Relaxed point defects in SrLu2S4 (Pnma)

Each is one defect in a periodic cell, named by the atoms that it adds and removes. Nearby atoms may have rearranged, and its site needn't be the most stable one. Unless it was free, the lattice is the bulk crystal's, which may come from another functional.

S in place of one Sr atom (Lu24S49Sr11, charge +2), loosely relaxed in r2SCAN+rVV10:
84
Lattice="0 -11.6749 0 -11.8559 0 0 0 0 -14.0446" pbc="T T T"
S -4.427 -10.684 -13.696
S -4.406 -6.886 -13.715
S -4.434 -2.945 -13.636
S -1.039 -10.717 -13.028
S -1.041 -6.809 -12.982
S -1.016 -2.941 -12.952
Lu -6.907 -6.817 -12.652
Lu -6.916 -10.748 -12.647
Lu -6.901 -2.942 -12.616
Lu -11.122 -8.775 -12.5
Lu -11.065 -4.871 -12.493
Lu -11.073 -0.987 -12.503
Sr -3.06 -8.786 -11.782
Sr -3.086 -4.886 -11.771
Sr -3.071 -0.989 -11.784
S -9.421 -10.7 -11.666
S -9.415 -6.839 -11.662
S -9.408 -2.941 -11.646
S -6.228 -8.776 -11.029
S -6.235 -4.919 -10.99
S -6.234 -0.975 -10.995
S -0.289 -4.83 -10.074
S -0.295 -0.988 -10.083
S -0.357 -8.758 -10.003
S -3.467 -10.72 -9.401
S -3.478 -6.856 -9.377
S -3.482 -2.943 -9.414
Sr -9.017 -8.778 -9.311
Sr -8.982 -4.896 -9.303
Sr -8.988 -0.988 -9.312
Lu -5.173 -8.822 -8.695
Lu -5.144 -4.88 -8.57
Lu -5.15 -1.006 -8.564
Lu -0.966 -10.805 -8.462
Lu -0.971 -6.687 -8.525
Lu -0.985 -2.882 -8.407
S -6.962 -2.957 -8.119
S -6.935 -10.683 -8.046
S -6.888 -6.912 -7.982
S -10.374 -10.678 -7.402
S -10.433 -6.885 -7.386
S -10.341 -2.944 -7.421
S -1.526 -4.845 -6.668
S -1.513 -0.957 -6.674
S -1.555 -8.877 -6.315
S -4.9 -0.99 -5.962
S -4.875 -4.829 -5.936
S -4.666 -8.879 -5.837
Lu -10.923 -4.852 -5.635
Lu -10.924 -0.998 -5.644
Lu -10.703 -8.8 -5.524
Lu -6.676 -2.893 -5.491
Lu -6.681 -10.85 -5.416
Lu -6.709 -6.67 -5.379
S -2.926 -9.746 -4.979
S -8.242 -8.745 -4.655
Sr -2.825 -6.529 -4.695
S -8.4 -4.856 -4.663
Sr -2.847 -2.686 -4.683
S -8.399 -1.014 -4.683
S -11.395 -10.727 -3.959
S -11.553 -6.825 -3.995
S -11.571 -2.927 -3.984
S -5.754 -10.749 -2.991
S -2.601 -8.973 -2.967
S -5.58 -6.815 -3.042
S -5.636 -2.945 -3.028
Sr -8.776 -10.728 -2.29
Sr -8.777 -6.824 -2.282
S -2.434 -4.869 -2.315
Sr -8.747 -2.917 -2.307
S -2.461 -1.02 -2.242
Lu -0.743 -10.827 -1.645
Lu -0.659 -6.689 -1.54
Lu -0.763 -2.9 -1.531
Lu -5.114 -8.811 -1.407
Lu -4.962 -4.864 -1.371
Lu -4.984 -1.001 -1.391
S -10.916 -8.76 -1.111
S -10.775 -4.862 -1.081
S -10.798 -0.993 -1.087
S -7.512 -8.768 -0.374
S -7.44 -4.886 -0.379
S -7.463 -1.009 -0.35

S in place of one Sr atom (Lu24S49Sr11, charge -2), loosely relaxed in r2SCAN+rVV10:
84
Lattice="0 -11.6749 0 -11.8559 0 0 0 0 -14.0446" pbc="T T T"
S -4.457 -10.754 -13.656
S -4.488 -6.802 -13.607
S -4.436 -2.956 -13.639
S -1.025 -10.741 -13.033
S -1.022 -6.793 -12.998
S -1.038 -2.947 -12.974
Lu -6.918 -10.732 -12.663
Lu -6.923 -6.834 -12.659
Lu -6.909 -2.948 -12.658
Lu -11.118 -8.786 -12.543
Lu -11.101 -4.864 -12.459
Lu -11.109 -0.981 -12.526
Sr -3.081 -8.786 -11.803
Sr -3.088 -4.891 -11.754
Sr -3.064 -0.995 -11.779
S -9.427 -10.719 -11.697
S -9.436 -6.834 -11.686
S -9.416 -2.932 -11.671
S -6.266 -8.785 -11.022
S -6.275 -4.886 -11.01
S -6.26 -0.998 -11.017
S -0.329 -8.787 -10.1
S -0.317 -4.877 -10.062
S -0.317 -0.98 -10.085
S -3.504 -10.724 -9.449
S -3.489 -6.837 -9.423
S -3.493 -2.942 -9.421
Sr -9.014 -8.781 -9.347
Sr -8.997 -4.888 -9.34
Sr -9.008 -0.99 -9.336
Lu -5.178 -8.787 -8.582
Lu -5.171 -4.89 -8.594
Lu -5.176 -0.989 -8.573
Lu -1.021 -10.722 -8.39
Lu -0.968 -6.848 -8.424
Lu -0.977 -2.911 -8.416
S -6.976 -10.725 -8.105
S -6.974 -6.824 -8.14
S -6.972 -2.953 -8.138
S -10.355 -10.721 -7.466
S -10.329 -6.822 -7.451
S -10.332 -2.955 -7.453
S -1.482 -8.754 -6.691
S -1.491 -1.003 -6.678
S -1.507 -4.872 -6.648
S -4.887 -8.751 -5.996
S -4.866 -4.882 -5.973
S -4.886 -1.026 -5.984
Lu -10.89 -8.802 -5.674
Lu -10.881 -4.88 -5.673
Lu -10.895 -0.986 -5.67
Lu -6.558 -10.726 -5.455
Lu -6.652 -6.849 -5.52
Lu -6.66 -2.929 -5.515
Sr -2.832 -6.899 -4.788
S -8.359 -1.009 -4.751
S -8.352 -8.764 -4.733
S -8.362 -4.894 -4.69
Sr -2.827 -2.777 -4.709
S -11.378 -10.731 -3.994
S -11.545 -6.842 -4.029
S -11.524 -2.939 -4.011
S -2.779 -9.4 -3.155
S -5.578 -6.834 -3.051
S -5.62 -2.966 -3.044
S -5.897 -10.798 -2.939
Sr -8.687 -6.846 -2.352
S -2.394 -4.883 -2.382
Sr -8.738 -2.9 -2.364
Sr -8.818 -10.721 -2.349
S -2.463 -1.091 -2.219
Lu -0.849 -10.702 -1.717
Lu -0.534 -6.641 -1.575
Lu -0.728 -2.898 -1.557
Lu -4.969 -8.841 -1.462
Lu -4.915 -4.899 -1.396
Lu -4.99 -1.011 -1.404
S -2.363 -8.478 -1.32
S -10.78 -8.743 -1.126
S -10.823 -0.964 -1.106
S -10.685 -4.788 -1.036
S -7.438 -8.775 -0.391
S -7.414 -4.887 -0.42
S -7.48 -1.023 -0.364

S in place of one Sr atom (Lu24S49Sr11, charge -4), loosely relaxed in r2SCAN+rVV10:
84
Lattice="0 -11.6749 0 -11.8559 0 0 0 0 -14.0446" pbc="T T T"
S -4.447 -10.715 -13.655
S -4.413 -2.899 -13.677
S -4.451 -6.779 -13.635
S -1.042 -10.711 -13.046
S -0.949 -6.734 -12.885
S -0.984 -2.959 -12.924
Lu -6.909 -10.706 -12.728
Lu -6.879 -6.803 -12.69
Lu -6.85 -2.897 -12.707
Lu -11.11 -8.771 -12.51
Lu -11.109 -0.954 -12.526
Lu -11.049 -4.846 -12.425
Sr -3.052 -8.74 -11.886
Sr -3.087 -4.852 -11.796
Sr -3.07 -0.976 -11.839
S -9.412 -10.703 -11.684
S -9.389 -6.822 -11.656
S -9.375 -2.889 -11.668
S -6.25 -8.764 -11.045
S -6.255 -4.848 -11.023
S -6.244 -0.956 -11.035
S -0.314 -8.771 -10.061
S -0.309 -0.975 -10.067
S -0.265 -4.857 -10.016
S -3.494 -10.697 -9.471
S -3.483 -6.81 -9.452
S -3.483 -2.912 -9.435
Sr -9.005 -8.761 -9.335
Sr -8.99 -4.859 -9.332
Sr -9.005 -0.971 -9.336
Lu -5.178 -8.763 -8.621
Lu -5.159 -4.861 -8.604
Lu -5.174 -0.955 -8.596
Lu -1.025 -10.719 -8.386
Lu -0.987 -6.813 -8.394
Lu -0.978 -2.921 -8.388
S -6.97 -6.793 -8.156
S -6.969 -2.923 -8.156
S -6.98 -10.701 -8.111
S -10.362 -10.715 -7.459
S -10.337 -6.806 -7.448
S -10.333 -2.93 -7.432
S -1.488 -8.75 -6.691
S -1.507 -1.002 -6.672
S -1.506 -4.876 -6.607
S -4.902 -8.738 -6.041
S -4.852 -4.862 -5.992
S -4.89 -1.005 -6.008
Lu -10.893 -8.779 -5.671
Lu -10.923 -0.961 -5.65
Lu -10.883 -4.883 -5.648
Lu -6.612 -6.814 -5.526
Lu -6.635 -2.914 -5.525
Lu -6.559 -10.708 -5.421
S -8.379 -8.713 -4.812
S -8.392 -1.007 -4.795
S -8.34 -4.875 -4.692
Sr -2.803 -2.786 -4.637
Sr -2.793 -7.407 -4.402
S -11.532 -10.689 -4.006
S -11.494 -6.842 -3.992
S -11.478 -2.934 -3.997
S -3.423 -10.524 -3.214
S -5.556 -6.818 -3.066
S -5.567 -2.901 -3.07
S -6.366 -10.656 -2.879
Sr -8.667 -6.863 -2.354
S -2.332 -4.896 -2.381
Sr -8.671 -2.866 -2.355
Sr -9.074 -10.705 -2.315
S -2.352 -1.376 -1.974
Lu -1.171 -10.676 -1.795
Lu -4.849 -0.726 -1.69
Lu -4.883 -8.912 -1.573
S -2.35 -8.318 -1.559
Lu -0.522 -6.686 -1.479
Lu -0.569 -3.023 -1.504
Lu -4.84 -4.846 -1.404
S -10.802 -8.744 -1.066
S -10.816 -0.991 -1.079
S -10.566 -4.846 -0.982
S -7.35 -4.854 -0.452
S -7.424 -8.723 -0.378
S -7.397 -0.991 -0.413

S in place of one Sr atom (Lu24S49Sr11, charge -1, atomic moments summing to 0.7 μB), loosely relaxed in r2SCAN+rVV10:
84
Lattice="0 -11.6749 0 -11.8559 0 0 0 0 -14.0446" pbc="T T T"
S -4.454 -10.728 -13.659
S -4.467 -6.824 -13.625
S -4.431 -2.958 -13.639
S -1.033 -10.739 -13.024
S -1.046 -6.813 -13.019
S -1.04 -2.952 -12.968
Lu -6.915 -2.943 -12.664
Lu -6.919 -10.736 -12.648
Lu -6.927 -6.822 -12.643
Lu -11.122 -8.788 -12.538
Lu -11.112 -4.874 -12.46
Lu -11.12 -0.987 -12.51
Sr -3.067 -8.788 -11.761
Sr -3.059 -0.993 -11.763
S -9.432 -10.72 -11.697
S -9.44 -6.833 -11.684
Sr -3.074 -4.891 -11.742
S -9.425 -2.936 -11.682
S -6.254 -8.78 -11.03
S -6.249 -4.878 -11.021
S -6.246 -1.001 -11.026
S -0.321 -8.786 -10.091
S -0.305 -4.879 -10.061
S -0.309 -0.973 -10.071
S -3.51 -10.723 -9.439
S -3.495 -6.829 -9.415
S -3.497 -2.941 -9.417
Sr -9.015 -8.781 -9.341
Sr -8.999 -4.881 -9.331
Sr -9.007 -0.99 -9.335
Lu -5.179 -8.78 -8.588
Lu -5.173 -4.885 -8.584
Lu -5.173 -0.993 -8.571
Lu -1.026 -10.718 -8.375
Lu -0.972 -6.841 -8.428
Lu -0.982 -2.91 -8.42
S -6.975 -10.723 -8.121
S -6.978 -6.82 -8.147
S -6.974 -2.947 -8.137
S -10.354 -10.725 -7.45
S -10.336 -6.822 -7.436
S -10.338 -2.944 -7.436
S -1.485 -8.744 -6.672
S -1.489 -1.001 -6.664
S -1.503 -4.867 -6.642
S -4.893 -8.747 -6
S -4.871 -4.876 -5.962
S -4.888 -1.011 -5.976
Lu -10.884 -8.793 -5.669
Lu -10.879 -4.877 -5.659
Lu -10.9 -0.99 -5.658
Lu -6.569 -10.718 -5.505
Lu -6.661 -6.839 -5.533
Lu -6.66 -2.925 -5.518
Sr -2.851 -6.867 -4.801
S -8.339 -8.77 -4.701
S -8.357 -4.891 -4.681
Sr -2.835 -2.783 -4.717
S -8.336 -0.976 -4.705
S -11.411 -10.718 -3.984
S -11.57 -6.847 -4.022
S -11.524 -2.939 -3.996
S -2.767 -9.502 -3.298
S -5.586 -6.845 -3.051
S -5.707 -10.737 -2.986
S -5.623 -2.951 -3.042
Sr -8.818 -10.709 -2.352
Sr -8.725 -6.831 -2.353
S -2.394 -4.888 -2.384
Sr -8.741 -2.905 -2.36
S -2.444 -1.107 -2.231
Lu -0.814 -10.781 -1.681
Lu -0.547 -6.636 -1.568
S -2.397 -8.571 -1.504
Lu -0.723 -2.918 -1.544
Lu -5.077 -8.783 -1.382
Lu -4.921 -4.889 -1.407
Lu -4.943 -1.025 -1.389
S -10.814 -8.756 -1.128
S -10.803 -0.98 -1.092
S -10.691 -4.804 -1.04
S -7.494 -8.768 -0.377
S -7.409 -4.888 -0.421
S -7.443 -0.997 -0.407

S in place of one Sr atom (Lu24S49Sr11, charge -3, atomic moments summing to 0.6 μB), loosely relaxed in r2SCAN+rVV10:
84
Lattice="0 -11.6749 0 -11.8559 0 0 0 0 -14.0446" pbc="T T T"
S -4.443 -10.76 -13.673
S -4.47 -6.799 -13.613
S -4.435 -2.956 -13.631
S -1.035 -10.713 -13.053
S -1.022 -2.932 -12.957
S -0.957 -6.727 -12.907
Lu -6.91 -10.723 -12.697
Lu -6.904 -6.836 -12.687
Lu -6.901 -2.948 -12.651
Lu -11.113 -8.767 -12.534
Lu -11.108 -0.948 -12.542
Lu -11.061 -4.83 -12.44
Sr -3.051 -8.76 -11.871
Sr -3.075 -4.883 -11.758
Sr -3.056 -0.981 -11.788
S -9.419 -10.703 -11.694
S -9.409 -6.822 -11.676
S -9.399 -2.892 -11.648
S -6.261 -8.786 -11.043
S -6.268 -4.89 -11.008
S -6.249 -0.984 -11.024
S -0.316 -8.781 -10.085
S -0.316 -0.966 -10.083
S -0.284 -4.857 -10.033
S -3.495 -10.712 -9.464
S -3.486 -6.834 -9.44
S -3.489 -2.935 -9.423
Sr -9.012 -8.771 -9.346
Sr -8.997 -4.876 -9.33
Sr -9.009 -0.976 -9.33
Lu -5.179 -8.783 -8.61
Lu -5.161 -4.89 -8.588
Lu -5.17 -0.979 -8.579
Lu -1.022 -10.712 -8.38
Lu -0.978 -6.833 -8.411
Lu -0.976 -2.908 -8.404
S -6.976 -6.816 -8.151
S -6.978 -10.724 -8.113
S -6.967 -2.947 -8.143
S -10.354 -10.711 -7.463
S -10.33 -6.816 -7.444
S -10.333 -2.942 -7.438
S -1.48 -8.742 -6.69
S -1.498 -1.001 -6.671
S -1.51 -4.879 -6.628
S -4.913 -8.744 -6.035
S -4.854 -4.887 -5.972
S -4.89 -1.033 -5.986
Lu -10.893 -8.788 -5.664
Lu -10.888 -4.885 -5.656
Lu -10.906 -0.968 -5.662
Lu -6.562 -10.725 -5.453
Lu -6.637 -6.838 -5.525
Lu -6.657 -2.941 -5.514
S -8.37 -1.017 -4.771
S -8.351 -8.753 -4.74
S -8.366 -4.895 -4.687
Sr -2.825 -2.808 -4.692
Sr -2.809 -7.095 -4.572
S -11.401 -10.713 -3.992
S -11.529 -6.84 -3.994
S -11.516 -2.931 -4.011
S -3.001 -9.788 -3.382
S -5.584 -6.84 -3.054
S -5.629 -2.982 -3.039
S -6.014 -10.856 -2.927
S -2.372 -4.855 -2.359
Sr -8.74 -2.889 -2.364
Sr -8.878 -10.71 -2.332
Sr -8.69 -6.848 -2.342
S -2.476 -1.164 -2.18
Lu -1.012 -10.623 -1.791
Lu -4.873 -8.909 -1.568
Lu -0.533 -6.651 -1.496
Lu -0.696 -2.895 -1.543
S -2.357 -8.348 -1.396
Lu -4.891 -4.915 -1.392
Lu -4.994 -1.024 -1.409
S -10.78 -8.735 -1.103
S -10.84 -0.936 -1.112
S -10.656 -4.77 -1.014
S -7.396 -8.774 -0.418
S -7.399 -4.88 -0.424
S -7.491 -1.036 -0.353

S in place of one Lu atom (Lu23S49Sr12, charge +1), loosely relaxed in r2SCAN+rVV10:
84
Lattice="0 -11.6749 0 -11.8559 0 0 0 0 -14.0446" pbc="T T T"
S -4.422 -6.829 -13.652
S -4.421 -2.913 -13.65
S -4.595 -10.71 -13.442
S -1.083 -10.707 -12.986
S -1.011 -6.812 -12.957
S -1.009 -2.925 -12.959
Lu -6.945 -6.82 -12.755
Lu -6.944 -2.927 -12.754
Lu -11.046 -8.789 -12.496
Lu -11.079 -4.869 -12.497
Lu -11.041 -0.947 -12.499
S -6.507 -10.71 -12.37
Sr -3.067 -4.871 -11.777
Sr -2.96 -8.726 -11.726
S -9.393 -6.824 -11.66
S -9.393 -2.916 -11.662
Sr -2.955 -1.017 -11.723
S -9.417 -10.706 -11.645
S -6.227 -8.992 -11.13
S -6.248 -4.871 -11.073
S -6.231 -0.752 -11.128
S -0.317 -8.759 -10.055
S -0.315 -4.87 -10.06
S -0.314 -0.981 -10.058
S -3.481 -10.707 -9.416
S -3.51 -6.842 -9.426
S -3.513 -2.899 -9.427
Sr -9.078 -8.788 -9.309
Sr -9.023 -4.869 -9.332
Sr -9.08 -0.951 -9.308
Lu -5.183 -4.87 -8.649
Lu -5.123 -8.797 -8.502
Lu -5.123 -0.939 -8.502
Lu -0.968 -10.71 -8.408
Lu -0.975 -6.811 -8.416
Lu -0.978 -2.928 -8.42
S -6.949 -6.878 -8.205
S -6.95 -2.86 -8.206
S -6.955 -10.707 -8.103
S -10.356 -10.707 -7.395
S -10.351 -6.814 -7.409
S -10.355 -2.926 -7.409
S -1.534 -8.76 -6.639
S -1.548 -4.867 -6.643
S -1.533 -0.982 -6.638
S -4.927 -4.869 -6.019
S -4.893 -8.766 -5.923
S -4.891 -0.976 -5.924
Lu -10.904 -8.757 -5.62
Lu -10.923 -4.87 -5.633
Lu -10.905 -0.983 -5.619
Lu -6.717 -6.81 -5.525
Lu -6.717 -2.927 -5.527
Lu -6.712 -10.71 -5.446
Sr -2.841 -10.708 -4.685
S -8.378 -8.761 -4.67
Sr -2.859 -6.81 -4.71
S -8.39 -4.868 -4.713
Sr -2.858 -2.928 -4.707
S -8.379 -0.98 -4.667
S -11.569 -10.707 -3.996
S -11.574 -6.816 -3.989
S -11.575 -2.924 -3.991
S -5.614 -6.774 -3.087
S -5.621 -2.963 -3.083
S -5.613 -10.709 -3.017
S -2.442 -4.871 -2.352
S -2.483 -8.779 -2.296
Sr -8.804 -6.819 -2.34
Sr -8.793 -2.919 -2.333
S -2.48 -0.961 -2.294
Sr -8.738 -10.704 -2.216
Lu -0.74 -10.709 -1.561
Lu -0.759 -6.828 -1.537
Lu -0.754 -2.917 -1.54
Lu -5.047 -8.688 -1.439
Lu -4.937 -4.869 -1.398
Lu -5.042 -1.047 -1.432
S -10.816 -8.763 -1.083
S -10.815 -4.872 -1.082
S -10.814 -0.977 -1.086
S -7.443 -8.714 -0.418
S -7.447 -4.872 -0.43
S -7.437 -1.017 -0.407

S in place of one Lu atom (Lu23S49Sr12, charge -1), loosely relaxed in r2SCAN+rVV10:
84
Lattice="0 -11.6749 0 -11.8559 0 0 0 0 -14.0446" pbc="T T T"
S -4.399 -6.826 -13.67
S -4.406 -10.716 -13.616
S -4.406 -2.923 -13.646
S -1.012 -10.709 -12.953
S -1.019 -6.82 -12.928
S -1.017 -2.916 -12.937
Lu -6.895 -10.718 -12.66
Lu -6.867 -6.795 -12.666
Lu -6.858 -2.894 -12.623
Lu -11.066 -8.766 -12.485
Lu -11.084 -4.865 -12.46
Lu -11.066 -0.972 -12.494
Sr -3.045 -8.771 -11.793
Sr -3.076 -4.873 -11.782
Sr -3.062 -0.976 -11.76
S -9.385 -6.814 -11.668
S -9.39 -2.924 -11.662
S -9.393 -10.704 -11.638
S -6.196 -8.746 -11.056
S -6.213 -4.861 -11.008
S -6.233 -0.942 -10.945
S -0.273 -8.766 -10.024
S -0.278 -4.887 -10.028
S -0.271 -0.963 -10.037
S -3.433 -10.715 -9.401
S -3.449 -6.793 -9.433
S -3.426 -2.968 -9.436
Sr -9.003 -8.745 -9.293
Sr -8.984 -4.871 -9.309
Sr -9.013 -1.006 -9.298
Lu -5.094 -8.708 -8.71
Lu -5.155 -4.861 -8.554
Lu -5.027 -1.083 -8.507
Lu -0.939 -10.713 -8.369
Lu -0.963 -6.826 -8.387
Lu -0.931 -2.916 -8.401
S -6.834 -10.756 -8.317
S -6.94 -6.81 -8.15
S -6.945 -2.933 -8.101
S -10.285 -10.672 -7.357
S -10.345 -6.833 -7.375
S -10.325 -2.938 -7.401
S -1.648 -8.759 -6.6
S -1.524 -4.872 -6.642
S -1.47 -0.981 -6.635
S -7.048 -9.924 -6.361
S -5.158 -9.024 -6.059
S -4.809 -1.102 -5.968
S -4.928 -4.958 -5.934
Lu -10.887 -4.864 -5.61
Lu -10.823 -0.995 -5.569
Lu -10.924 -8.74 -5.546
Lu -6.831 -6.84 -5.472
Lu -6.683 -2.836 -5.443
Sr -3.006 -10.795 -4.682
Sr -2.866 -2.946 -4.725
Sr -2.851 -6.777 -4.644
S -8.388 -4.864 -4.643
S -8.427 -1.094 -4.595
S -8.555 -8.542 -4.411
S -11.591 -10.723 -3.989
S -11.662 -6.766 -3.98
S -11.624 -2.948 -3.989
S -5.591 -6.844 -3.072
S -5.591 -10.724 -3.026
S -5.606 -2.945 -3.011
Sr -8.62 -10.718 -2.476
S -2.437 -8.773 -2.344
S -2.446 -4.868 -2.308
Sr -8.786 -2.915 -2.311
S -2.44 -0.986 -2.328
Sr -8.802 -6.765 -2.196
Lu -0.727 -10.716 -1.554
Lu -0.762 -6.83 -1.515
Lu -0.755 -2.908 -1.536
Lu -4.975 -8.821 -1.426
Lu -4.964 -4.886 -1.4
Lu -4.971 -0.943 -1.413
S -10.811 -8.763 -1.065
S -10.794 -0.979 -1.073
S -10.829 -4.86 -1.045
S -7.439 -8.759 -0.365
S -7.429 -4.839 -0.356
S -7.441 -0.981 -0.361

S in place of one Lu atom (Lu23S49Sr12, charge -3), loosely relaxed in r2SCAN+rVV10:
84
Lattice="0 -11.6749 0 -11.8559 0 0 0 0 -14.0446" pbc="T T T"
S -4.402 -10.694 -13.598
S -4.393 -6.822 -13.632
S -4.394 -2.917 -13.629
S -1.031 -10.693 -13.022
S -1.04 -6.798 -12.978
S -1.031 -2.907 -12.991
Lu -6.884 -10.705 -12.63
Lu -6.859 -6.836 -12.615
Lu -6.851 -2.914 -12.608
Lu -11.112 -8.753 -12.5
Lu -11.111 -4.85 -12.48
Lu -11.102 -0.955 -12.501
S -9.416 -10.69 -11.678
Sr -3.087 -8.755 -11.708
S -9.411 -6.802 -11.689
Sr -3.079 -4.866 -11.716
S -9.404 -2.908 -11.687
Sr -3.077 -0.967 -11.724
S -6.217 -8.758 -10.987
S -6.215 -4.878 -10.987
S -6.201 -0.981 -11.009
S -0.359 -8.73 -10.094
S -0.319 -4.843 -10.063
S -0.329 -0.949 -10.08
S -3.506 -10.698 -9.378
S -3.492 -6.821 -9.385
S -3.479 -2.912 -9.404
Sr -8.965 -8.742 -9.323
Sr -8.967 -4.857 -9.324
Sr -8.954 -0.942 -9.267
Lu -5.198 -8.787 -8.455
Lu -5.136 -4.869 -8.499
Lu -5.19 -0.953 -8.503
Lu -1.004 -10.676 -8.403
Lu -0.98 -6.802 -8.409
Lu -0.977 -2.875 -8.404
S -6.988 -10.715 -8.18
S -6.971 -6.795 -8.091
S -6.942 -2.963 -8.137
S -10.416 -10.569 -7.535
S -10.329 -2.925 -7.455
S -10.351 -6.764 -7.446
S -1.506 -4.843 -6.661
S -1.494 -8.73 -6.63
S -1.38 -0.934 -6.624
S -4.669 -1.15 -6.005
S -7.923 -0.268 -5.982
S -4.835 -8.626 -5.933
S -4.928 -4.822 -5.894
Lu -10.667 -0.883 -5.719
Lu -10.823 -8.702 -5.624
Lu -10.849 -4.819 -5.613
Lu -6.71 -2.702 -5.473
Lu -6.689 -6.851 -5.437
Sr -3.095 -10.697 -4.777
Sr -2.879 -6.786 -4.749
Sr -2.808 -2.926 -4.737
S -8.443 -8.591 -4.584
S -8.362 -4.82 -4.638
S -8.575 -1.262 -4.177
S -11.46 -10.685 -4.03
S -11.62 -6.758 -4.014
S -11.617 -2.88 -4.045
S -5.607 -10.71 -3.009
S -5.609 -6.794 -2.981
S -5.611 -2.921 -2.99
Sr -8.615 -10.623 -2.438
S -2.422 -8.767 -2.367
Sr -8.767 -6.796 -2.317
S -2.434 -4.857 -2.32
S -2.426 -0.955 -2.349
Sr -8.733 -3.032 -2.093
Lu -0.69 -10.706 -1.636
Lu -0.755 -6.826 -1.573
Lu -0.722 -2.893 -1.603
Lu -4.953 -8.803 -1.415
Lu -4.938 -4.855 -1.375
Lu -4.958 -0.93 -1.407
S -10.79 -8.74 -1.083
S -10.816 -4.879 -1.065
S -10.773 -0.972 -1.079
S -7.422 -8.752 -0.356
S -7.401 -4.894 -0.319
S -7.423 -0.975 -0.34

S in place of one Lu atom (Lu23S49Sr12, charge -2, atomic moments summing to 0.7 μB), loosely relaxed in r2SCAN+rVV10:
84
Lattice="0 -11.6749 0 -11.8559 0 0 0 0 -14.0446" pbc="T T T"
S -4.394 -6.811 -13.658
S -4.391 -2.91 -13.658
S -4.397 -10.692 -13.62
S -1.021 -10.693 -12.973
S -1.028 -6.804 -12.947
S -1.025 -2.905 -12.941
Lu -6.876 -10.695 -12.641
Lu -6.858 -6.824 -12.638
Lu -6.856 -2.918 -12.645
Lu -11.082 -8.753 -12.492
Lu -11.093 -4.853 -12.464
Lu -11.073 -0.955 -12.485
S -9.394 -10.693 -11.658
Sr -3.085 -8.755 -11.735
S -9.395 -6.805 -11.674
Sr -3.085 -4.866 -11.747
S -9.389 -2.911 -11.671
Sr -3.072 -0.965 -11.748
S -6.201 -8.751 -11
S -6.202 -4.873 -11.012
S -6.178 -0.986 -11.041
S -0.289 -8.747 -10.049
S -0.29 -4.858 -10.034
S -0.284 -0.952 -10.044
S -3.453 -10.699 -9.39
S -3.457 -6.816 -9.409
S -3.465 -2.927 -9.411
Sr -8.977 -8.758 -9.295
Sr -8.979 -4.866 -9.315
Sr -8.953 -0.963 -9.26
Lu -5.151 -0.966 -8.576
Lu -5.14 -8.758 -8.493
Lu -5.135 -4.892 -8.538
Lu -0.967 -10.677 -8.39
Lu -0.966 -6.816 -8.385
Lu -0.971 -2.899 -8.413
S -6.919 -10.711 -8.244
S -6.933 -2.969 -8.179
S -6.965 -6.811 -8.109
S -10.344 -10.682 -7.395
S -10.339 -6.781 -7.406
S -10.332 -2.893 -7.394
S -1.479 -8.751 -6.618
S -1.512 -4.843 -6.641
S -1.535 -0.956 -6.628
S -7.543 -0.145 -6.05
S -4.821 -8.626 -5.96
S -4.79 -1.055 -5.995
S -4.933 -4.82 -5.922
Lu -10.827 -8.72 -5.576
Lu -10.866 -4.84 -5.605
Lu -10.931 -0.953 -5.62
Lu -6.746 -2.809 -5.529
Lu -6.69 -6.885 -5.449
Sr -3.09 -10.658 -4.729
Sr -2.877 -6.787 -4.736
S -8.369 -4.831 -4.652
Sr -2.878 -2.927 -4.702
S -8.44 -8.617 -4.574
S -8.562 -1.147 -4.365
S -11.538 -10.684 -3.988
S -11.619 -6.761 -3.989
S -11.617 -2.912 -3.986
S -5.62 -10.702 -3.019
S -5.614 -6.787 -3.003
S -5.644 -2.903 -3.033
Sr -8.638 -10.626 -2.416
S -2.436 -8.749 -2.352
S -2.441 -0.959 -2.352
Sr -8.787 -6.794 -2.316
S -2.446 -4.846 -2.326
Sr -8.766 -2.981 -2.182
Lu -0.733 -10.694 -1.581
Lu -0.77 -6.813 -1.547
Lu -0.759 -2.892 -1.537
Lu -4.968 -8.795 -1.422
Lu -4.96 -4.845 -1.395
Lu -4.978 -0.924 -1.419
S -10.808 -8.739 -1.075
S -10.828 -4.863 -1.051
S -10.798 -0.964 -1.072
S -7.437 -8.745 -0.362
S -7.428 -4.876 -0.356
S -7.443 -0.967 -0.36
